Relaxed structures from a DFT study of these cases:
- an In vacancy near the interface of amorphous HfO2 on amorphous In3GaZn2O8
- an In vacancy with added H near the interface of amorphous HfO2 on amorphous In3GaZn2O8

They can include metastable forms and reference structures, such as a clean host or a free molecule. Learned potentials proposed many of the starting structures, and made any amorphous part.

A periodic cell (Ga10Hf40In29O160Zn20, charge -3), relaxed in r2SCAN:
259
Lattice="11 0 0 0 11 0 0 0 26.6804" pbc="T T T"
In 1.658 9.271 0.226
O 4.302 5.716 0.308
O 5.013 0.022 0.496
Ga 0.785 4.081 0.745
O 3.405 8.258 0.673
In 9.566 1.826 0.925
O 10.473 5.4 0.898
Zn 5.027 1.871 1.129
O 0.359 7.789 1.095
O 6.97 5.301 1.417
Zn 6.864 7.386 1.441
O 8.81 7.341 1.536
O 7.394 9.68 1.456
In 9.556 9.395 1.761
O 0.536 2.601 1.888
In 4.807 9.498 1.917
O 0.638 10.226 1.85
O 1.898 5.035 1.981
In 1.825 0.961 2.056
In 3.613 6.49 2.083
Zn 7.192 0.406 2.337
In 8.851 5.266 2.329
Ga 0.687 6.449 2.376
O 9.208 0.415 2.458
O 3.546 2.126 2.468
O 6.45 2.284 2.46
Zn 5.921 4.111 2.477
O 9.123 3.203 2.723
O 5.322 7.604 2.734
O 3.073 10.385 2.897
O 2.071 7.346 3.233
Zn 3.014 3.785 3.317
O 4.569 5.011 3.428
O 5.724 10.696 3.494
O 10.466 5.934 3.646
In 1.451 9.24 3.642
O 10.194 9.081 3.839
Zn 4.158 0.763 3.941
Zn 7.748 2.464 3.966
In 10.965 3.355 3.984
O 0.697 1.235 4.208
O 7.848 5.599 4.212
In 9.914 0.12 4.511
In 5.715 6.58 4.654
In 9.194 7.364 4.673
O 1.823 3.907 4.786
O 7.242 8.103 4.76
O 7.961 0.69 4.881
In 6.586 9.935 5.287
O 3.518 1.226 5.611
O 6.986 3.093 5.648
O 9.721 3.586 5.604
O 3.758 6.851 5.577
O 1.762 9.285 5.663
Ga 8.015 4.642 5.855
In 1.546 1.134 6.238
O 4.664 9.63 6.151
In 2.551 5.23 6.262
O 6.292 5.529 6.338
Ga 3.271 8.425 6.393
O 10.633 0.051 6.477
O 9.844 7.946 6.534
In 7.569 1.421 6.933
Zn 5.432 3.506 6.923
Zn 0.305 9.148 6.96
Ga 4.264 0.198 7.146
O 7.461 10.335 7.136
O 5.534 1.542 7.384
O 8.812 5.3 7.399
O 0.886 5.564 7.374
O 3.802 4.244 7.511
In 10.539 3.961 7.667
O 2.569 0.232 7.888
O 0.824 2.258 7.929
Ga 9.101 7.038 7.922
O 9.024 2.29 8.072
O 2.642 8.089 8.072
Zn 6.246 6.032 8.154
In 10.268 0.58 8.541
O 7.487 7.561 8.671
O 6.319 4.006 8.757
O 0.353 9.761 8.812
O 4.846 10.353 8.927
Zn 1.483 6.681 8.992
In 6.891 9.655 9.023
O 10.336 6.983 9.288
Zn 5.359 1.238 9.435
Zn 2.126 1.908 9.385
In 2.539 9.68 9.47
In 4.257 4.529 9.625
O 7.213 1.177 9.735
In 7.959 3.32 9.782
O 9.997 4.191 9.793
O 5.27 6.361 9.778
O 8.918 9.987 9.752
O 3.99 2.43 9.908
O 2.405 5.38 10.035
Ga 10.436 8.778 10.225
O 10.4 1.156 10.516
O 1.301 8.079 10.556
O 2.348 0.363 10.697
Ga 9.759 5.869 10.778
In 6.931 6.994 10.876
O 6.332 9.001 11.005
In 8.472 0.526 11.25
O 7.97 5.213 11.174
O 1.69 2.854 11.285
O 9.068 7.625 11.334
In 10.632 2.998 11.579
Zn 0.782 0.328 11.791
O 8.52 2.659 11.803
In 3.665 1.874 11.948
O 4.109 4.181 12.045
In 2.073 4.837 11.975
O 10.816 9.64 12.038
Ga 4.928 8.859 12.116
O 10.873 5.214 12.15
O 3.211 9.287 12.248
O 5.578 1.184 12.504
O 5.423 7.035 12.711
In 1.437 8.232 12.658
Zn 8.089 4.191 12.933
O 8.05 10.579 13.009
In 9.196 8.751 13.1
O 10.876 1.454 13.152
Ga 4.975 5.275 13.194
O 2.255 6.42 13.464
O 2.707 1.022 13.618
O 6.422 4.319 13.804
O 10.765 7.506 13.85
O 5.326 9.71 13.789
O 1.283 3.899 13.923
Hf 6.381 0.399 14.102
O 7.862 7.733 14.233
Zn 3.327 10.254 14.172
Hf 0.141 5.609 14.343
O 9.302 4.609 14.405
Zn 6.046 7.917 14.451
Hf 1.258 2.048 14.638
Zn 9.843 0.743 14.672
O 2.186 8.708 14.841
O 4.349 5.354 14.972
O 5.278 1.985 15.182
O 8.118 0.575 15.322
Hf 3.109 6.95 15.406
O 0.524 10.965 15.399
O 10.512 2.436 15.687
Hf 5.835 3.949 15.738
Zn 8.418 6.704 15.668
O 4.846 7.988 15.904
O 1.571 5.791 15.986
O 2.501 2.372 16.238
O 10.104 5.959 16.256
O 3.207 10.693 16.282
O 5.946 10.789 16.269
O 7.537 2.9 16.377
Hf 9.341 3.879 16.393
O 6.933 5.534 16.41
Hf 1.425 9.743 16.602
Hf 4.37 1.231 16.814
O 7.638 7.988 17.118
Hf 7.81 0.964 17.242
O 4.643 3.53 17.373
O 2.506 7.772 17.402
O 10.826 8.29 17.365
Hf 5.834 9.036 17.371
O 0.171 4.127 17.637
O 9.515 10.709 17.623
Hf 0.636 6.411 17.7
Hf 2.061 3.334 17.904
O 8.676 4.694 18.195
O 5.986 1.367 18.298
O 9.254 2.082 18.269
Hf 9.089 8.846 18.332
Hf 7.101 6.045 18.368
O 1.411 10.632 18.49
O 5.332 7.395 18.55
O 7.279 10.106 18.613
O 3.406 1.9 18.684
O 2.213 5.192 18.791
O 4.534 9.881 18.757
O 0.925 2.12 19.07
Hf 10.547 0.552 19.216
Hf 3.496 8.102 19.233
Hf 5.213 3.037 19.405
Hf 10.071 3.673 19.422
O 6.098 4.785 19.435
O 10.683 5.869 19.547
O 8.384 7.212 19.506
O 1.439 7.731 19.812
O 10.124 9.484 19.941
Hf 2.63 0.573 20.053
Hf 6.275 0.078 20.202
O 6.799 2.291 20.511
O 9.916 1.931 20.698
O 8.719 4.473 20.736
Hf 1.52 5.777 20.666
O 3.657 6.677 20.674
O 4.561 1.086 20.774
O 2.958 9.608 20.79
O 0.763 0.136 20.991
O 0.513 3.992 21.04
O 4.287 3.739 21.119
Hf 9.288 6.345 21.161
O 7.959 10.966 21.188
Hf 0.704 9.07 21.255
O 2.329 1.939 21.634
O 5.828 9.613 21.667
O 0.084 6.971 21.936
Hf 0.383 2.127 22.048
Hf 7.454 3.473 21.958
O 8.002 7.617 22.089
Hf 4.399 5.539 22.196
O 6.406 5.192 22.392
O 2.273 5.653 22.541
Hf 4.099 2.205 22.646
Hf 4.022 9.216 22.635
Hf 7.94 9.577 22.561
O 10.08 9.389 22.74
O 1.98 8.586 22.861
O 8.851 5.385 23.071
O 4 0.134 23.164
O 6.141 2.35 23.214
O 8.804 2.648 23.27
O 4.816 7.361 23.268
O 4.034 4.1 23.612
O 0.576 0.656 23.695
O 0.373 3.23 23.792
Hf 7.24 6.602 23.801
Hf 1.335 6.894 23.818
O 8.497 10.916 24.186
O 7.177 8.629 24.301
Hf 9.678 4.22 24.536
O 3.169 1.948 24.596
Hf 10.395 10.233 24.591
Hf 7.467 1.714 24.665
O 3.807 9.229 24.827
O 6.059 0.207 24.89
O 10.919 5.904 24.902
O 5.753 5.804 25.012
O 2.784 6.32 25.047
O 0.518 8.514 25.206
Hf 4.056 0.184 25.269
Hf 1.097 1.885 25.267
O 8.002 3.513 25.498
O 8.393 6.24 25.472
Hf 3.802 4.283 25.581
Hf 4.473 7.376 25.575
O 10.746 0.558 26.133
Hf 7.213 9.899 26.059
O 10.546 3.124 26.187
O 9.222 9.148 26.169
O 5.24 3.12 26.348
O 2.095 3.526 26.268
Zn 6.697 4.663 26.313
Hf 9.995 7.125 26.325
O 2.312 0.325 26.479
O 7.883 0.955 26.593
O 5.97 8.309 26.618

A periodic cell (Ga10Hf40In29O160Zn20, charge -1), relaxed in r2SCAN:
259
Lattice="11 0 0 0 11 0 0 0 26.6804" pbc="T T T"
O 4.351 5.738 0.324
In 1.725 9.245 0.255
O 5.061 0.014 0.508
Ga 0.838 4.079 0.745
O 3.475 8.258 0.719
O 10.505 5.39 0.915
In 9.624 1.829 0.961
Zn 5.074 1.875 1.092
O 0.402 7.784 1.126
O 7.009 5.287 1.426
Zn 6.899 7.371 1.41
O 7.404 9.662 1.475
O 8.845 7.337 1.573
In 9.598 9.392 1.789
O 0.585 2.606 1.916
In 4.87 9.505 1.949
O 0.688 10.225 1.879
In 1.891 0.957 1.959
O 1.941 5.055 1.975
In 3.656 6.505 2.104
Zn 7.213 0.411 2.303
In 8.884 5.258 2.349
O 3.573 2.161 2.426
Ga 0.73 6.453 2.408
O 9.221 0.407 2.496
O 6.435 2.271 2.517
Zn 5.934 4.113 2.472
O 9.141 3.192 2.778
O 5.387 7.606 2.751
O 3.123 10.41 2.903
Zn 3.025 3.801 3.304
O 2.112 7.35 3.284
O 4.6 5.021 3.462
O 5.773 10.703 3.55
O 10.498 5.933 3.666
In 1.512 9.261 3.669
Zn 4.221 0.839 3.846
O 10.243 9.086 3.867
Zn 7.749 2.417 3.996
In 10.991 3.364 4.002
O 7.877 5.618 4.236
O 0.666 1.269 4.276
In 9.928 0.106 4.547
In 5.761 6.586 4.663
In 9.235 7.377 4.678
O 1.842 3.984 4.779
O 7.276 8.101 4.881
O 7.992 0.681 4.984
In 6.619 9.946 5.348
O 3.473 1.339 5.494
O 9.781 3.659 5.65
O 3.822 6.93 5.645
O 7.036 3.081 5.701
O 1.827 9.38 5.707
Ga 8.071 4.641 5.856
In 1.517 1.116 6.244
In 2.598 5.285 6.232
O 4.712 9.716 6.322
O 6.303 5.499 6.356
O 10.639 0.025 6.544
O 9.917 7.968 6.54
Ga 3.309 8.491 6.472
Ga 4.22 0.409 6.923
Zn 5.468 3.564 6.89
In 7.598 1.424 7.026
Zn 0.375 9.159 7.036
O 7.396 10.355 7.246
O 5.527 1.562 7.441
O 8.804 5.337 7.426
O 0.966 5.598 7.442
O 3.805 4.236 7.486
In 10.562 3.995 7.69
O 2.699 0.286 7.925
O 0.856 2.281 7.913
Ga 9.113 7.086 7.905
O 9.075 2.333 8.099
O 2.643 8.128 8.139
Zn 6.362 6.037 8.164
In 10.315 0.594 8.586
O 7.501 7.581 8.68
O 6.324 4.047 8.758
O 0.478 9.795 8.902
Zn 1.432 6.712 9.026
In 6.977 9.653 9.139
Zn 2.155 1.943 9.331
O 10.358 7.036 9.257
Zn 5.365 1.271 9.472
In 4.246 4.554 9.583
In 2.646 9.68 9.603
O 4.882 10.338 9.637
O 7.247 1.234 9.698
O 5.292 6.369 9.698
O 9.015 10.061 9.738
In 7.996 3.395 9.774
O 10.011 4.271 9.795
O 3.987 2.484 9.881
O 2.401 5.429 10.047
Ga 10.464 8.806 10.252
O 10.423 1.23 10.538
O 1.256 7.94 10.611
O 2.315 0.491 10.712
Ga 9.746 5.951 10.791
In 6.795 7.039 11.026
In 8.5 0.607 11.245
O 1.663 2.942 11.195
O 7.961 5.3 11.16
O 6.584 9.099 11.184
O 9.131 7.703 11.321
In 10.614 3.078 11.609
Ga 5.029 10.034 11.634
Zn 0.78 0.404 11.845
O 8.496 2.729 11.778
O 3.297 9.343 11.76
In 3.59 1.962 11.943
In 2.057 4.892 12.011
O 10.938 9.665 12.03
O 4.05 4.118 12.06
O 10.862 5.261 12.149
O 5.416 0.85 12.23
O 5.502 6.769 12.673
In 1.575 8.31 12.681
Zn 8.076 4.277 12.915
O 8.125 10.717 13.037
O 10.812 1.498 13.148
In 9.237 8.81 13.099
Ga 5.002 5.13 13.232
O 2.282 6.445 13.455
O 2.611 1.016 13.556
O 5.22 9.828 13.702
O 6.398 4.051 13.757
O 1.232 3.904 13.893
O 10.802 7.564 13.851
Zn 5.926 8.026 14.054
Hf 6.376 0.398 14.199
O 7.81 7.91 14.221
Zn 3.365 10.356 14.284
O 9.264 4.692 14.387
Hf 0.122 5.669 14.357
Zn 9.777 0.719 14.663
Hf 1.196 2.056 14.666
O 2.278 8.752 14.728
O 4.351 5.284 14.997
O 5.229 1.921 15.076
O 8.085 0.442 15.397
Hf 3.145 6.947 15.381
O 0.479 10.95 15.376
O 10.422 2.443 15.639
Zn 8.379 6.742 15.556
Hf 5.854 3.902 15.731
O 4.908 7.954 15.717
O 1.558 5.82 15.96
O 2.465 2.4 16.213
O 5.87 10.764 16.188
O 7.016 5.452 16.339
O 10.079 5.996 16.255
O 3.123 10.749 16.271
O 7.526 2.821 16.366
Hf 9.282 3.922 16.382
Hf 1.387 9.744 16.626
Hf 4.362 1.222 16.825
O 7.649 7.925 17.085
Hf 5.828 8.939 17.207
Hf 7.804 0.935 17.312
O 4.698 3.402 17.318
O 2.526 7.82 17.342
O 10.822 8.309 17.383
O 0.129 4.096 17.603
Hf 0.663 6.442 17.694
O 9.493 10.685 17.652
Hf 2.014 3.327 17.899
O 8.646 4.657 18.2
O 5.957 1.284 18.312
O 9.245 2.062 18.278
Hf 7.103 6.028 18.318
Hf 9.054 8.816 18.332
O 5.316 7.392 18.446
O 4.499 9.904 18.537
O 7.245 10.037 18.535
O 1.31 10.671 18.462
O 3.37 1.902 18.665
O 2.199 5.162 18.763
O 0.903 2.134 19.124
Hf 10.498 0.556 19.223
O 5.993 4.822 19.319
Hf 3.592 8.143 19.329
Hf 5.245 3.011 19.416
Hf 10.049 3.666 19.425
O 10.686 5.859 19.519
O 8.362 7.183 19.494
O 1.468 7.705 19.748
O 10.016 9.487 20.005
Hf 5.926 10.716 20.039
Hf 2.516 0.664 20.06
O 6.824 2.441 20.503
O 4.523 1.043 20.719
O 9.836 1.927 20.717
O 8.717 4.495 20.732
Hf 1.528 5.767 20.654
O 3.622 6.606 20.672
O 2.734 9.691 20.723
O 5.129 9.067 20.938
O 0.66 0.175 21.001
O 4.293 3.7 21.128
O 0.485 3.984 21.051
Hf 9.299 6.341 21.137
Hf 0.713 9.07 21.189
O 7.361 10.691 21.394
O 2.31 1.922 21.699
O 0.1 6.974 21.902
Hf 7.488 3.48 21.989
Hf 0.331 2.136 22.071
O 8.038 7.615 22.093
Hf 4.402 5.495 22.203
O 6.415 5.206 22.377
O 2.265 5.628 22.548
Hf 4.151 2.15 22.632
Hf 3.921 9.133 22.572
Hf 8.214 9.53 22.659
O 1.97 8.558 22.821
O 10.228 9.403 22.799
O 4.193 0.033 23.109
O 8.857 5.365 23.089
O 6.189 2.359 23.255
O 8.893 2.609 23.28
O 4.81 7.365 23.282
O 4.042 4.054 23.618
O 0.615 0.665 23.726
O 0.435 3.242 23.814
Hf 7.26 6.591 23.798
Hf 1.35 6.867 23.823
O 7.274 8.654 24.263
O 8.618 10.919 24.255
O 3.213 1.84 24.549
Hf 9.728 4.199 24.538
Hf 7.527 1.707 24.676
Hf 10.51 10.249 24.689
O 6.135 0.189 24.919
O 10.933 5.903 24.91
O 3.748 9.201 24.859
O 5.762 5.785 24.997
O 2.803 6.303 25.057
Hf 4.127 0.123 25.25
O 0.582 8.501 25.239
Hf 1.175 1.895 25.265
O 8.051 3.509 25.496
O 8.4 6.277 25.494
Hf 3.867 4.309 25.589
Hf 4.489 7.379 25.581
Hf 7.282 9.894 26.074
O 10.841 0.572 26.199
O 10.603 3.124 26.204
O 9.289 9.152 26.221
O 5.296 3.137 26.35
O 2.176 3.505 26.284
Zn 6.76 4.68 26.303
Hf 10.028 7.109 26.356
O 2.384 0.31 26.499
O 7.933 0.962 26.638
O 6.043 8.289 26.556

A periodic cell (Ga10Hf40In29O160Zn20, net moment 1 μB), relaxed in r2SCAN:
259
Lattice="11 0 0 0 11 0 0 0 26.6804" pbc="T T T"
In 1.72 9.242 0.245
O 4.345 5.737 0.327
O 5.054 0.018 0.508
Ga 0.834 4.078 0.749
O 3.468 8.257 0.724
O 10.504 5.39 0.922
In 9.622 1.825 0.963
Zn 5.065 1.88 1.088
O 0.399 7.786 1.131
O 7.002 5.284 1.432
Zn 6.891 7.365 1.409
O 7.396 9.654 1.474
O 8.838 7.332 1.574
In 9.586 9.391 1.783
In 1.901 0.959 1.929
O 0.586 2.604 1.924
In 4.87 9.503 1.944
O 0.676 10.235 1.863
O 1.939 5.054 1.981
In 3.651 6.505 2.108
Zn 7.2 0.413 2.273
In 8.881 5.251 2.35
O 3.569 2.17 2.427
Ga 0.725 6.451 2.412
O 9.208 0.405 2.499
O 6.425 2.268 2.52
Zn 5.927 4.111 2.475
O 9.141 3.186 2.782
O 5.386 7.605 2.765
O 3.122 10.419 2.888
Zn 3.016 3.805 3.309
O 2.107 7.35 3.297
O 4.596 5.02 3.472
O 5.776 10.696 3.548
In 1.499 9.267 3.628
O 10.494 5.925 3.67
Zn 4.223 0.84 3.837
O 10.23 9.073 3.859
Zn 7.754 2.39 3.982
In 0 3.35 4.006
O 7.87 5.612 4.242
O 0.65 1.256 4.287
In 9.921 0.086 4.545
In 5.756 6.569 4.666
In 9.24 7.367 4.683
O 1.843 4.009 4.795
O 7.99 0.659 4.996
O 7.277 8.069 4.956
In 6.625 9.933 5.342
O 3.488 1.365 5.49
O 9.786 3.652 5.647
O 7.04 3.056 5.691
O 3.81 6.923 5.681
O 1.822 9.463 5.662
Ga 8.073 4.619 5.841
In 1.522 1.008 6.218
In 2.607 5.266 6.268
O 6.254 5.436 6.348
O 4.713 9.729 6.303
Ga 3.292 8.532 6.413
O 9.969 7.896 6.555
O 10.61 10.959 6.555
Zn 5.441 3.568 6.797
Ga 4.247 0.432 6.905
In 7.602 1.406 7.019
Zn 0.407 9.128 7.06
O 7.356 10.348 7.277
O 8.785 5.304 7.425
O 5.537 1.601 7.461
O 3.805 4.185 7.543
O 1.077 5.443 7.632
In 10.551 3.944 7.681
O 2.731 0.244 7.904
O 0.823 2.207 7.867
Ga 9.07 7.061 7.898
O 2.515 8.204 8.04
O 9.053 2.34 8.108
Zn 6.364 6.053 8.146
In 10.29 0.56 8.579
O 7.46 7.527 8.686
Zn 1.338 6.846 8.907
O 6.302 4.263 8.974
O 0.48 9.777 8.95
In 6.971 9.53 9.137
Zn 2.137 1.826 9.234
O 4.808 7.006 9.227
O 10.279 7.046 9.268
Zn 5.418 1.121 9.459
In 4.315 4.245 9.598
In 2.66 9.665 9.631
O 4.905 10.246 9.641
O 7.258 1.331 9.742
In 8.004 3.407 9.805
O 10.015 4.268 9.8
O 8.994 10.028 9.759
O 3.989 2.281 9.862
O 3.874 6.325 9.874
Ga 10.497 8.79 10.288
O 10.407 1.222 10.52
O 1.272 7.78 10.617
O 2.248 0.496 10.684
Ga 9.823 5.939 10.792
O 1.712 3.161 11.045
In 8.488 0.583 11.24
O 8.024 5.342 11.236
O 6.632 9.114 11.215
O 9.283 7.713 11.455
In 10.654 3.061 11.56
In 7.21 7.199 11.631
O 3.33 9.267 11.738
Ga 5.034 9.972 11.652
Zn 0.745 0.379 11.831
O 8.532 2.722 11.794
In 3.53 1.837 11.886
O 4.075 4.171 11.911
O 10.996 9.635 12.051
O 5.404 0.809 12.227
In 2.07 4.801 12.239
O 10.912 5.254 12.177
O 5.419 6.802 12.617
In 1.634 8.29 12.642
Zn 8.114 4.212 12.949
O 10.856 1.542 13.124
O 8.197 10.716 13.074
Ga 5.018 5.135 13.179
In 9.374 8.895 13.239
O 2.281 6.442 13.473
O 2.623 1.024 13.573
O 6.388 4.054 13.719
O 5.233 9.808 13.719
O 7.774 7.694 13.906
O 1.233 3.889 13.984
O 10.835 7.59 13.96
Zn 5.862 8.002 14.105
Hf 6.354 0.41 14.214
Zn 3.37 10.35 14.295
O 9.246 4.712 14.418
Hf 0.101 5.682 14.418
Zn 9.736 0.768 14.618
Hf 1.177 2.005 14.715
O 2.305 8.736 14.721
O 4.329 5.274 14.929
O 5.213 1.925 15.069
O 0.446 10.932 15.344
O 8.058 0.45 15.4
Hf 3.135 6.954 15.411
Zn 8.317 6.71 15.484
O 10.398 2.428 15.648
Hf 5.829 3.903 15.714
O 4.909 7.926 15.75
O 1.546 5.827 15.983
O 2.46 2.401 16.235
O 5.836 10.767 16.178
O 7.508 2.833 16.346
O 6.965 5.473 16.321
O 10.048 6.011 16.275
O 3.097 10.764 16.261
Hf 9.273 3.915 16.405
Hf 1.371 9.743 16.626
Hf 4.338 1.232 16.834
O 7.659 7.971 16.979
Hf 5.821 8.964 17.227
Hf 7.791 0.954 17.317
O 4.697 3.414 17.307
O 2.52 7.837 17.342
O 10.819 8.325 17.373
O 0.11 4.102 17.61
O 9.472 10.701 17.647
Hf 0.647 6.459 17.718
Hf 1.992 3.338 17.915
O 8.615 4.66 18.199
O 5.946 1.292 18.308
O 9.227 2.081 18.272
Hf 7.076 6.034 18.305
Hf 9.041 8.823 18.306
O 1.293 10.683 18.445
O 5.325 7.415 18.456
O 4.479 9.926 18.535
O 7.226 10.033 18.53
O 3.365 1.92 18.671
O 2.183 5.174 18.767
O 0.891 2.136 19.128
Hf 10.483 0.562 19.222
O 5.978 4.837 19.314
Hf 3.582 8.157 19.348
Hf 5.236 3.022 19.421
Hf 10.027 3.676 19.436
O 10.663 5.868 19.518
O 8.341 7.199 19.457
O 1.453 7.707 19.737
O 10.008 9.489 19.982
Hf 5.909 10.725 20.047
Hf 2.502 0.672 20.061
O 6.813 2.451 20.5
O 4.51 1.049 20.721
O 9.819 1.935 20.714
O 8.694 4.511 20.729
Hf 1.51 5.774 20.665
O 3.607 6.614 20.675
O 2.713 9.696 20.717
O 5.103 9.073 20.931
O 0.642 0.179 20.994
O 0.469 3.99 21.047
O 4.283 3.707 21.127
Hf 9.275 6.358 21.129
Hf 0.693 9.075 21.187
O 7.348 10.696 21.392
O 2.295 1.927 21.697
O 0.081 6.979 21.894
Hf 7.476 3.485 21.996
Hf 0.315 2.139 22.072
O 8.013 7.623 22.081
Hf 4.39 5.501 22.209
O 6.403 5.209 22.38
Hf 4.138 2.155 22.635
O 2.251 5.632 22.551
Hf 3.901 9.135 22.578
Hf 8.197 9.535 22.661
O 1.953 8.561 22.816
O 10.211 9.408 22.79
O 4.182 0.035 23.108
O 8.85 5.373 23.084
O 6.177 2.361 23.254
O 8.882 2.615 23.281
O 4.795 7.371 23.282
O 4.03 4.059 23.619
O 0.601 0.668 23.719
O 0.422 3.247 23.812
Hf 7.253 6.591 23.8
Hf 1.339 6.87 23.83
O 7.268 8.65 24.266
O 8.607 10.922 24.257
O 3.203 1.844 24.546
Hf 9.715 4.207 24.542
Hf 7.515 1.709 24.68
Hf 10.499 10.252 24.686
O 6.127 0.186 24.916
O 10.925 5.904 24.913
O 3.733 9.203 24.861
O 5.754 5.79 24.997
O 2.792 6.306 25.061
Hf 4.12 0.126 25.248
O 0.572 8.502 25.237
Hf 1.163 1.901 25.258
O 8.041 3.509 25.499
O 8.396 6.268 25.495
Hf 3.858 4.309 25.592
Hf 4.479 7.379 25.583
Hf 7.273 9.892 26.072
O 10.831 0.576 26.192
O 10.596 3.128 26.207
O 9.281 9.151 26.221
O 5.291 3.136 26.342
O 2.17 3.501 26.29
Zn 6.751 4.683 26.306
Hf 10.02 7.107 26.362
O 2.375 0.311 26.492
O 7.923 0.959 26.645
O 6.031 8.289 26.56
